Relaxed structures from a DFT study of these cases:
- an O vacancy with added 2 H near the interface of amorphous HfO2 on amorphous InGaZn4O7
- an O vacancy near the interface of amorphous HfO2 on amorphous InGaZn4O7

They can include metastable forms and reference structures, such as a clean host or a free molecule. Learned potentials proposed many of the starting structures, and made any amorphous part.

A periodic cell (Ga11H2Hf40In11O156Zn44), relaxed in r2SCAN:
264
Lattice="11 0 0 0 11 0 0 0 26.5684" pbc="T T T"
O 4.361 8.613 0.099
O 10.927 7.123 0.536
O 2.931 6.462 0.64
In 1.537 2.495 0.853
O 6.735 8.972 0.923
O 9.703 9.5 0.867
Zn 7.333 7.12 1.133
Zn 0.142 10.794 1.063
O 6.171 5.557 1.291
O 1.291 4.46 1.45
O 1.873 9.97 1.377
Zn 5.877 1.806 1.471
Zn 2.869 8.362 1.488
O 5.174 10.986 1.522
In 7.973 10.502 1.602
O 10.881 1.578 1.988
Zn 4.422 5.985 1.982
Zn 3.323 0.032 2.164
Zn 10.165 7.924 2.197
O 7.798 1.454 2.264
O 2.651 1.838 2.48
O 5.37 3.285 2.555
O 8.91 4.124 2.626
Zn 5.539 9.122 2.574
Ga 9.309 2.36 2.745
Zn 6.932 4.362 2.679
O 8.418 7.25 2.77
O 4.23 7.775 2.853
Zn 1.454 5.147 3.219
O 3.438 5.397 3.593
O 0.113 6.503 3.616
O 7.063 9.949 3.579
Zn 0.984 1.82 3.72
In 3.744 3.206 3.778
O 10.279 9.154 3.895
O 4.011 10.519 3.989
In 9.056 5.693 4.104
Zn 5.8 0.225 4.391
O 1.709 3.511 4.42
O 9.966 1.853 4.475
O 2.197 8.326 4.535
Zn 8.23 8.7 4.501
O 7.112 4.852 4.596
Ga 3.603 6.994 4.632
Zn 10.165 10.919 4.715
Ga 0.415 7.93 4.764
O 5.054 2.028 5.017
O 1.289 0.269 5.081
Ga 2.754 9.991 5.166
Zn 6.41 3.326 5.468
O 8.299 7.168 5.663
O 5.083 7.362 5.665
O 10.086 4.928 5.835
Zn 1.079 4.655 5.924
Zn 9.592 3.034 6.086
Zn 6.546 6.109 6.072
O 8.911 10.324 6.081
O 2.43 6.068 6.24
O 6.022 10.797 6.378
O 0.126 7.899 6.578
Ga 1.206 1.3 6.652
O 7.806 2.363 6.706
Zn 5.386 8.936 6.737
Zn 4.708 1.277 6.766
Ga 7.711 0.448 6.919
O 0.479 2.948 6.925
O 5.396 4.476 6.861
O 3.291 9.427 6.883
In 9.507 6.516 7.305
O 2.884 1.077 7.4
Zn 10.204 9.511 7.365
Zn 3.744 5.245 7.475
Zn 2.023 7.62 7.56
O 0.129 0.231 7.718
O 7.702 5.464 7.953
In 6.668 3.585 8.376
O 6.378 8.292 8.35
O 5.281 1.977 8.5
Ga 2.693 10.401 8.469
O 7.741 0.207 8.738
Zn 0.666 3.827 8.717
O 10.739 5.534 8.733
O 3.528 6.845 8.849
O 9.448 8.346 8.788
O 2.631 4.1 8.878
O 1.517 9.014 8.911
Zn 3.347 2.308 9.162
Zn 4.666 8.314 9.426
Ga 0.258 0.861 9.454
Zn 5.828 0.481 9.588
In 6.756 6.407 9.55
O 4.25 10.212 9.59
O 2.059 0.716 9.826
O 10.691 2.537 9.836
In 7.752 9.284 9.815
O 5.396 4.836 10.011
In 10.957 8.884 10.332
Zn 8.387 1.304 10.403
O 7.438 3.035 10.435
In 3.353 5.44 10.441
Ga 10.275 5.867 10.446
O 10.103 10.851 10.441
O 8.43 6.091 10.893
O 6.107 7.94 10.873
O 4.079 2.04 10.999
O 7.007 10.956 11.116
O 0.535 7.032 11.163
Zn 5.605 3.263 11.266
In 3.374 10.968 11.485
Zn 8.413 4.237 11.622
O 8.965 8.795 11.583
O 10.396 4.511 11.737
Zn 10.853 2.612 11.777
O 1.608 9.821 11.978
O 2.32 4.549 12.109
Zn 2.139 7.983 12.113
O 3.729 6.838 12.151
Zn 9.367 10.564 12.292
O 9.213 1.559 12.447
Zn 2.856 2.654 12.427
Ga 5.205 7.898 12.515
Zn 8.294 7.267 12.566
O 4.738 9.695 12.598
Zn 0.694 5.542 12.888
Zn 6.409 10.762 12.928
O 1.11 1.843 13.024
O 5.045 3.917 13.042
O 3.857 0.98 13.426
O 6.48 6.923 13.535
O 8.128 4.183 13.625
Zn 3.465 5.107 13.652
Zn 1.027 10.866 13.675
O 6.663 1.574 13.79
O 1.425 7.24 13.762
Ga 8.327 2.322 13.87
Zn 6.353 4.982 14
O 9.527 6.593 13.953
O 10.165 9.966 14
Zn 10.721 8.059 14.319
O 7.124 9.543 14.335
O 0.252 4.495 14.538
Zn 4.074 10.32 14.539
Hf 4.919 2.29 14.641
O 3.037 3.19 14.645
O 4.496 8.298 14.808
O 2.192 9.856 14.938
Hf 1.12 2.714 14.986
Hf 9.447 4.994 15.198
O 9.506 2.622 15.329
Hf 2.567 7.802 15.386
O 3.091 5.821 15.489
Hf 6.437 7.91 15.505
Hf 8.74 10.136 15.485
O 0.785 0.895 15.643
O 5.774 3.903 15.663
O 7.473 6.035 15.829
O 4.843 0.845 16.062
O 0.643 8.019 16.156
O 8.434 8.326 16.223
O 7.738 0.652 16.371
H 8.171 6.443 16.413
H 8.211 4.069 16.58
O 10.207 9.998 16.829
O 1.609 3.413 16.861
Hf 1.274 10.319 16.888
O 9.775 6.014 16.956
O 5.358 6.664 17.006
O 5.922 9.228 17.01
Hf 3.044 4.811 17.24
O 2.907 8.844 17.184
Hf 8.765 2.237 17.276
Hf 6.498 4.804 17.391
Hf 5.892 0.192 17.647
Hf 10.2 7.946 17.566
O 1.913 0.757 18.097
O 10.18 3.593 18.088
Hf 4.493 8.085 18.15
O 4.687 4.184 18.21
O 10.12 1.111 18.309
O 7.19 2.984 18.272
O 2.851 6.36 18.427
Hf 0.838 2.338 18.534
O 7.647 5.936 18.719
O 0.514 9.272 18.701
O 7.513 0.414 18.91
O 8.797 8.692 18.947
O 4.728 10.03 18.935
O 5.119 1.587 19.205
O 2.205 3.916 19.222
Hf 9.491 5.172 19.195
O 0.082 6.663 19.15
Hf 9.313 10.646 19.574
O 5.553 7.503 19.823
Hf 4.131 3.322 20.041
Hf 1.684 5.717 20.195
Hf 7.153 2.071 20.32
Hf 7.615 7.751 20.294
O 8.579 3.686 20.369
O 0.55 2.099 20.533
Hf 1.128 8.985 20.533
Hf 4.356 0.091 20.56
O 2.395 10.503 20.646
O 8.917 1.181 20.83
O 10.836 4.731 20.798
O 2.621 7.603 20.783
O 5.845 3.544 21.035
O 8.876 6.443 20.97
O 3.323 1.827 21.126
O 10.804 10.456 21.054
O 3.469 4.985 21.212
O 8.274 9.589 21.25
O 6.143 0.606 21.43
Hf 9.914 2.804 21.605
Hf 4.647 7.434 21.693
O 4.693 9.518 21.848
Hf 1.554 0.922 21.902
O 10.922 7.976 22.009
O 6.668 8.033 22.162
O 1.337 5.885 22.358
Hf 10.104 5.961 22.534
O 7.787 2.602 22.623
O 5.699 5.927 22.597
Hf 6.577 10.082 22.707
O 1.63 3.111 22.9
Hf 9.895 9.906 22.888
O 10.789 1.187 22.995
Hf 6.473 4.121 22.974
O 1.472 9.719 22.965
O 10.221 3.984 23.241
Hf 2.835 4.576 23.154
O 3.559 7.362 23.387
Hf 1.517 7.692 23.438
O 8.203 5.521 23.461
O 8.269 10.941 23.535
O 4.565 3.487 23.599
O 2.486 0.902 23.736
O 8.832 8.289 23.752
Hf 7.065 7.136 24.113
O 5.7 0.639 24.209
O 10.915 6.764 24.455
O 6.07 8.958 24.489
Hf 0.412 2.506 24.561
Hf 7.685 1.514 24.679
O 2.399 5.679 24.816
O 10.725 9.741 24.779
Hf 4.061 1.873 24.862
Zn 9.052 4.191 24.941
O 7.121 3.595 24.955
Hf 1.826 10.436 25.004
O 9.464 2.13 25.157
O 5.568 6.126 25.221
O 2.096 8.42 25.255
O 2.344 2.946 25.509
Hf 3.865 7.147 25.478
O 10.902 4.162 25.74
Hf 9.827 8.136 25.666
O 3.642 0.049 25.8
O 8.154 7.052 25.901
O 0.803 0.914 26.012
Hf 5.533 10.182 26.107
O 7.283 0.362 26.292
Zn 5.881 4.41 26.289
O 5.089 2.605 26.383
Hf 1.069 5.65 26.423

A periodic cell (Ga11H2Hf40In11O156Zn44), relaxed in r2SCAN:
264
Lattice="11 0 0 0 11 0 0 0 26.5684" pbc="T T T"
O 4.388 8.622 0.144
O 10.954 7.12 0.553
O 2.958 6.484 0.658
In 1.474 2.518 0.847
O 6.773 8.97 0.916
O 9.719 9.497 0.874
Zn 7.339 7.11 1.11
Zn 0.161 10.786 1.05
O 6.176 5.548 1.318
Zn 5.903 1.794 1.429
O 1.307 4.483 1.479
Zn 2.862 8.369 1.454
O 1.858 9.961 1.506
O 5.166 10.981 1.528
In 7.991 10.511 1.587
O 10.861 1.576 2.023
Zn 4.425 6.013 1.968
Zn 3.325 0.059 2.16
Zn 10.168 7.928 2.178
O 7.799 1.44 2.316
O 2.627 1.86 2.478
Zn 5.539 9.144 2.503
O 5.402 3.237 2.59
O 8.9 4.122 2.673
Zn 6.925 4.363 2.696
Ga 9.301 2.358 2.773
O 8.426 7.254 2.781
O 4.246 7.8 2.877
Zn 1.474 5.173 3.229
O 3.456 5.419 3.616
O 7.049 9.954 3.582
Zn 0.987 1.837 3.716
In 3.738 3.21 3.745
O 0.114 6.504 3.652
O 10.259 9.169 3.911
O 3.992 10.574 4.013
In 9.044 5.705 4.117
Zn 5.789 0.23 4.386
O 1.72 3.522 4.446
Zn 8.208 8.681 4.447
O 9.958 1.87 4.513
O 7.092 4.874 4.626
Ga 3.632 7.05 4.597
O 2.194 8.345 4.575
Zn 10.143 10.934 4.722
Ga 0.405 7.951 4.768
O 5.031 2.052 5.038
O 1.274 0.293 5.086
Ga 2.74 10.025 5.169
Zn 6.373 3.352 5.476
O 8.268 7.192 5.669
O 5.05 7.375 5.724
Zn 1.043 4.68 5.924
O 10.044 4.95 5.857
Zn 9.56 3.057 6.102
Zn 6.525 6.131 6.099
O 8.899 10.386 6.109
O 2.372 6.083 6.274
O 6.007 10.834 6.39
Ga 1.189 1.34 6.641
O 0.089 7.929 6.573
O 7.769 2.412 6.735
Zn 4.678 1.3 6.776
Zn 5.36 8.973 6.77
Ga 7.689 0.495 6.932
O 0.454 2.979 6.923
O 5.352 4.489 6.876
O 3.29 9.483 6.886
In 9.46 6.564 7.314
O 2.857 1.123 7.401
Zn 10.191 9.547 7.375
Zn 3.71 5.287 7.466
Zn 2.002 7.65 7.545
O 0.13 0.261 7.703
O 7.621 5.526 7.983
In 6.576 3.652 8.431
O 6.347 8.344 8.379
O 5.235 2.006 8.518
Ga 2.66 10.445 8.468
O 7.712 0.257 8.744
Zn 0.642 3.869 8.719
O 10.681 5.556 8.709
O 3.524 6.893 8.837
O 9.411 8.358 8.761
O 2.606 4.138 8.867
O 1.483 9.05 8.859
Zn 3.311 2.35 9.216
Ga 0.234 0.894 9.44
Zn 4.639 8.355 9.502
Zn 5.748 0.513 9.612
In 6.72 6.459 9.62
O 4.192 10.245 9.598
O 2.039 0.765 9.826
O 10.673 2.569 9.793
In 7.729 9.327 9.817
O 5.352 4.872 10.026
In 10.969 8.902 10.328
Zn 8.256 1.339 10.386
O 7.357 3.113 10.431
In 3.313 5.501 10.425
Ga 10.233 5.909 10.428
O 10.107 10.825 10.365
O 8.4 6.111 10.9
O 6.059 7.983 10.905
O 4.038 2.1 11.059
O 0.531 7.047 11.099
O 6.9 10.949 11.083
Zn 5.555 3.325 11.373
O 8.953 8.83 11.517
In 3.316 10.995 11.53
Zn 8.408 4.26 11.665
O 10.385 4.535 11.662
Zn 10.767 2.632 11.754
O 1.563 9.815 11.915
O 2.324 4.579 12.037
O 3.717 6.893 12.067
Zn 2.128 8.015 12.147
O 9.075 1.561 12.204
Zn 9.457 10.595 12.246
Zn 2.694 2.647 12.442
Zn 8.283 7.374 12.58
Ga 5.159 7.93 12.634
O 4.683 9.73 12.588
Zn 0.677 5.53 12.868
Zn 6.372 10.715 12.929
O 0.955 1.85 13.016
O 5.133 4.004 13.172
O 3.629 0.932 13.473
O 6.54 6.974 13.47
O 8.199 4.02 13.632
Zn 3.469 5.097 13.616
O 6.436 1.588 13.674
Ga 8.18 2.158 13.726
O 1.428 7.195 13.732
Zn 1.024 10.907 13.741
O 9.5 6.648 13.937
O 10.208 9.938 13.889
Zn 6.47 5.029 14.034
Zn 10.747 8.083 14.324
O 7.167 9.552 14.289
O 2.912 3.218 14.439
O 0.116 4.47 14.405
Zn 4.069 10.258 14.61
Hf 4.748 2.239 14.671
O 4.525 8.208 14.708
O 2.159 9.755 14.919
O 9.168 1.393 15.037
Hf 1.027 2.771 15.037
Hf 9.382 5.133 15.269
O 3.141 5.779 15.424
Hf 2.564 7.726 15.406
Hf 8.737 10.268 15.396
O 0.908 0.896 15.63
Hf 6.538 7.776 15.558
O 7.313 5.761 15.654
O 4.793 0.688 15.999
O 5.136 3.763 16.036
H 10.239 3.192 16.062
O 0.641 7.809 16.146
H 8.174 3.767 16.216
O 8.442 8.28 16.16
O 7.624 0.45 16.631
O 10.274 9.897 16.614
O 1.816 3.379 16.844
Hf 1.301 10.303 16.886
O 5.397 6.576 17.011
O 5.878 9.102 16.997
Hf 8.918 2.121 17.098
Hf 3.394 4.666 17.101
O 9.772 5.901 17.079
O 2.897 8.787 17.177
Hf 6.595 4.745 17.427
Hf 10.129 7.93 17.472
Hf 5.88 0.071 17.651
O 1.952 0.715 18.102
O 10.165 0.986 18.22
O 7.38 2.906 18.203
Hf 4.468 7.963 18.175
O 10.217 3.487 18.31
O 2.976 6.238 18.316
Hf 0.925 2.334 18.542
O 4.897 4.298 18.502
O 0.401 9.308 18.635
O 7.66 5.86 18.768
O 8.79 8.651 18.926
O 4.708 9.916 18.948
O 7.432 0.229 19.077
O 5.132 1.544 19.195
Hf 9.544 5.138 19.242
O 0.191 6.717 19.225
O 2.305 3.817 19.263
Hf 9.319 10.608 19.551
O 5.615 7.452 19.827
Hf 4.186 3.265 20.104
Hf 1.807 5.688 20.089
Hf 7.198 2.007 20.267
Hf 7.652 7.712 20.297
Hf 1.098 8.856 20.411
Hf 4.372 0.008 20.548
O 0.613 2.021 20.531
O 8.559 3.701 20.473
O 2.716 7.581 20.62
O 2.399 10.369 20.582
O 8.976 1.171 20.787
O 10.906 4.688 20.811
O 8.952 6.436 20.981
O 10.852 10.382 21.04
O 5.897 3.42 21.114
O 3.34 1.704 21.172
O 3.576 5.033 21.198
O 8.34 9.54 21.286
O 6.155 0.564 21.447
Hf 9.975 2.775 21.581
Hf 4.687 7.375 21.667
Hf 1.577 0.775 21.855
O 4.703 9.463 21.866
O 10.959 7.988 22.045
O 6.693 8.007 22.166
O 1.405 5.941 22.323
Hf 10.198 5.91 22.504
O 5.758 5.888 22.638
O 7.869 2.522 22.71
Hf 6.574 10.065 22.719
Hf 9.886 9.866 22.846
O 1.73 3.239 22.941
O 10.826 1.169 22.957
Hf 6.56 4.065 22.973
O 1.602 9.733 22.989
Hf 2.945 4.674 23.143
O 10.295 3.943 23.244
O 3.572 7.307 23.362
O 8.269 5.48 23.467
Hf 1.539 7.715 23.454
O 4.627 3.489 23.63
O 8.281 10.876 23.57
O 2.377 0.995 23.783
O 8.852 8.246 23.767
Hf 7.101 7.086 24.09
O 5.722 0.598 24.239
Hf 0.522 2.486 24.496
O 10.968 6.728 24.483
O 6.048 8.899 24.509
Hf 7.765 1.507 24.664
O 10.77 9.685 24.744
Hf 4.064 1.893 24.858
Zn 9.127 4.144 24.933
O 2.462 5.684 24.857
O 7.174 3.575 24.989
Hf 1.835 10.441 24.996
O 9.544 2.094 25.145
O 5.596 6.122 25.255
O 2.147 8.425 25.275
Hf 3.911 7.174 25.472
O 2.388 2.925 25.577
Hf 9.85 8.102 25.645
O 3.656 0.033 25.772
O 10.978 4.116 25.763
O 8.182 7.017 25.911
O 0.821 0.885 26.055
Hf 5.553 10.189 26.07
O 7.276 0.392 26.329
Zn 5.901 4.406 26.268
O 5.093 2.611 26.392
Hf 1.099 5.649 26.411

A periodic cell (Ga11H2Hf40In11O156Zn44, charge +1, net moment 1 μB), relaxed in r2SCAN:
264
Lattice="11 0 0 0 11 0 0 0 26.5684" pbc="T T T"
O 4.411 8.604 0.085
O 10.95 7.114 0.54
O 2.974 6.45 0.63
In 1.489 2.53 0.861
O 6.768 8.97 0.925
O 9.719 9.492 0.881
Zn 7.344 7.113 1.124
Zn 0.128 10.81 1.063
O 1.914 9.997 1.197
O 6.181 5.552 1.289
Zn 2.892 8.371 1.422
Zn 5.888 1.806 1.463
O 1.286 4.49 1.469
O 5.189 10.983 1.504
In 7.988 10.505 1.609
O 10.856 1.578 2.017
Zn 4.43 5.986 1.974
Zn 3.328 0.056 2.105
Zn 10.159 7.906 2.191
O 7.791 1.451 2.28
O 2.626 1.84 2.474
Zn 5.539 9.135 2.539
O 5.359 3.279 2.553
O 8.891 4.129 2.661
Zn 6.915 4.367 2.692
Ga 9.289 2.365 2.772
O 8.412 7.254 2.784
O 4.221 7.795 2.838
Zn 1.454 5.175 3.228
O 3.439 5.416 3.599
O 0.097 6.511 3.635
O 7.044 9.957 3.585
Zn 0.973 1.835 3.723
In 3.725 3.211 3.757
O 10.264 9.174 3.899
O 3.979 10.55 3.958
In 9.033 5.705 4.125
Zn 5.77 0.231 4.384
O 1.702 3.524 4.428
O 9.946 1.87 4.505
O 2.181 8.348 4.536
Zn 8.208 8.7 4.488
O 7.08 4.871 4.612
Ga 3.604 7.034 4.599
Zn 10.137 10.936 4.72
Ga 0.397 7.949 4.767
O 5.026 2.046 5.022
O 1.273 0.291 5.08
Ga 2.739 10.02 5.151
Zn 6.372 3.349 5.477
O 8.269 7.186 5.676
O 5.055 7.383 5.675
Zn 1.046 4.677 5.919
O 10.051 4.951 5.862
Zn 9.56 3.056 6.103
Zn 6.517 6.131 6.087
O 8.884 10.36 6.091
O 2.388 6.085 6.248
O 5.996 10.829 6.381
Ga 1.184 1.333 6.641
O 0.095 7.918 6.575
O 7.768 2.399 6.728
Zn 5.361 8.966 6.737
Zn 4.675 1.303 6.77
Ga 7.684 0.484 6.922
O 0.456 2.977 6.924
O 5.355 4.491 6.876
O 3.284 9.473 6.868
In 9.467 6.547 7.329
O 2.853 1.112 7.407
Zn 10.19 9.541 7.354
Zn 3.704 5.269 7.467
Zn 1.996 7.644 7.538
O 0.109 0.266 7.704
O 7.64 5.499 7.977
In 6.605 3.62 8.405
O 6.341 8.32 8.355
O 5.231 2.002 8.515
Ga 2.663 10.435 8.457
O 7.705 0.249 8.742
Zn 0.631 3.867 8.711
O 10.677 5.552 8.765
O 3.492 6.87 8.844
O 9.411 8.37 8.756
O 2.596 4.12 8.878
O 1.485 9.047 8.86
Zn 3.31 2.332 9.198
Ga 0.233 0.899 9.437
Zn 4.628 8.333 9.435
Zn 5.756 0.503 9.595
In 6.715 6.423 9.594
O 4.199 10.226 9.594
O 2.034 0.743 9.838
O 10.663 2.573 9.815
In 7.712 9.319 9.779
O 5.332 4.862 10.052
In 10.949 8.902 10.295
Zn 8.266 1.33 10.412
O 7.365 3.09 10.443
In 3.281 5.475 10.432
O 10.111 10.851 10.4
Ga 10.25 5.883 10.493
O 8.396 6.087 10.914
O 6.04 7.954 10.877
O 4.042 2.068 11.052
O 0.503 7.076 11.137
O 6.903 10.957 11.098
Zn 5.551 3.308 11.337
O 8.921 8.846 11.51
In 3.328 10.953 11.508
Zn 8.38 4.237 11.668
Zn 10.751 2.6 11.756
O 10.37 4.522 11.776
O 1.583 9.763 11.955
O 2.252 4.561 12.077
O 3.689 6.822 12.157
Zn 2.056 7.917 12.184
Zn 9.396 10.595 12.237
O 9.077 1.566 12.313
Zn 2.715 2.639 12.385
Zn 8.213 7.381 12.508
Ga 5.15 7.902 12.553
O 4.683 9.691 12.617
Zn 6.361 10.733 12.931
O 0.984 1.797 12.987
Zn 0.614 5.412 13.03
O 5.103 3.946 13.172
O 3.679 0.908 13.473
O 6.498 6.969 13.471
Zn 3.466 5.115 13.591
O 8.157 4.068 13.658
Zn 1.052 10.831 13.659
O 6.514 1.572 13.797
O 1.366 7.092 13.816
Ga 8.247 2.208 13.852
O 9.504 6.701 13.86
O 10.177 9.971 13.916
Zn 6.404 5.032 13.987
Zn 10.753 8.126 14.288
O 7.111 9.519 14.294
O 2.912 3.186 14.409
Zn 4.043 10.229 14.588
Hf 4.765 2.219 14.662
O 10.916 4.268 14.682
O 4.474 8.185 14.792
O 2.147 9.698 14.9
Hf 1.091 2.644 14.961
O 9.298 1.583 15.236
Hf 9.237 5.291 15.201
O 3.09 5.727 15.44
Hf 8.7 10.23 15.368
Hf 2.562 7.685 15.451
Hf 6.462 7.796 15.549
O 0.934 0.825 15.633
O 7.234 5.747 15.659
O 4.704 0.681 16.034
O 5.101 3.743 16.067
O 8.446 8.269 16.098
O 0.591 8.007 16.171
H 8.341 3.695 16.262
O 7.451 0.458 16.416
O 10.132 10.018 16.745
O 1.794 3.276 16.809
Hf 1.247 10.223 16.845
O 9.759 5.943 17.049
O 5.367 6.594 17.034
O 5.859 9.106 17.01
Hf 3.355 4.598 17.108
Hf 8.664 1.915 17.227
O 2.857 8.765 17.217
H 10.716 4.218 17.274
Hf 6.539 4.781 17.452
Hf 10.07 7.968 17.497
Hf 5.801 0.084 17.622
O 10.375 3.618 17.956
O 1.98 0.603 18.096
O 7.288 2.997 18.229
Hf 4.438 7.953 18.208
O 10.183 1.147 18.317
O 2.925 6.211 18.277
Hf 1.005 2.206 18.528
O 4.869 4.338 18.522
O 0.306 9.348 18.698
O 7.617 0.471 18.829
O 7.668 5.899 18.772
O 8.699 8.69 18.886
O 4.719 9.914 18.959
O 5.133 1.529 19.183
O 2.335 3.784 19.193
O 0.171 6.733 19.19
Hf 9.537 5.209 19.265
Hf 9.396 10.588 19.575
O 5.622 7.462 19.83
Hf 4.205 3.259 20.113
Hf 1.82 5.663 20.064
Hf 7.247 2.029 20.305
O 8.735 3.605 20.264
Hf 7.645 7.72 20.301
Hf 1.127 8.854 20.427
O 0.669 1.997 20.52
Hf 4.391 0.01 20.56
O 2.757 7.571 20.564
O 2.426 10.363 20.614
O 10.958 4.681 20.744
O 9.004 1.126 20.826
O 8.976 6.417 20.95
O 5.944 3.472 21.067
O 10.902 10.392 21.066
O 3.382 1.7 21.207
O 3.537 4.978 21.185
O 8.378 9.543 21.233
O 6.23 0.529 21.363
Hf 10.043 2.744 21.579
Hf 4.7 7.413 21.681
Hf 1.616 0.763 21.916
O 4.729 9.488 21.887
O 10.989 7.996 22.026
O 6.721 8.027 22.156
O 1.414 5.943 22.305
Hf 10.22 5.922 22.517
O 7.884 2.595 22.589
O 5.764 5.907 22.582
Hf 6.618 10.077 22.721
O 1.711 3.182 22.914
Hf 9.937 9.89 22.878
O 10.839 1.171 22.95
Hf 6.549 4.098 22.971
O 1.609 9.735 23.039
Hf 2.908 4.634 23.132
O 10.303 3.968 23.197
O 8.278 5.508 23.441
O 3.584 7.333 23.36
Hf 1.554 7.715 23.472
O 8.317 10.923 23.522
O 4.621 3.49 23.596
O 2.363 0.976 23.847
O 8.872 8.284 23.758
Hf 7.128 7.109 24.098
O 5.762 0.618 24.174
Hf 0.54 2.456 24.523
O 10.951 6.734 24.455
O 6.108 8.924 24.489
Hf 7.756 1.504 24.667
O 2.443 5.681 24.817
O 10.777 9.712 24.777
Hf 4.085 1.897 24.854
O 7.198 3.576 24.944
Zn 9.149 4.144 24.9
O 9.548 2.105 25.1
Hf 1.87 10.417 25.121
O 5.617 6.1 25.203
O 2.131 8.376 25.3
Hf 3.921 7.131 25.464
O 2.423 2.94 25.578
O 10.997 4.117 25.724
Hf 9.856 8.123 25.664
O 3.723 0.042 25.756
O 8.183 7.043 25.905
O 0.816 0.921 26.06
Hf 5.592 10.174 26.076
O 7.337 0.353 26.283
Zn 5.938 4.4 26.267
O 5.163 2.589 26.356
Hf 1.105 5.651 26.408
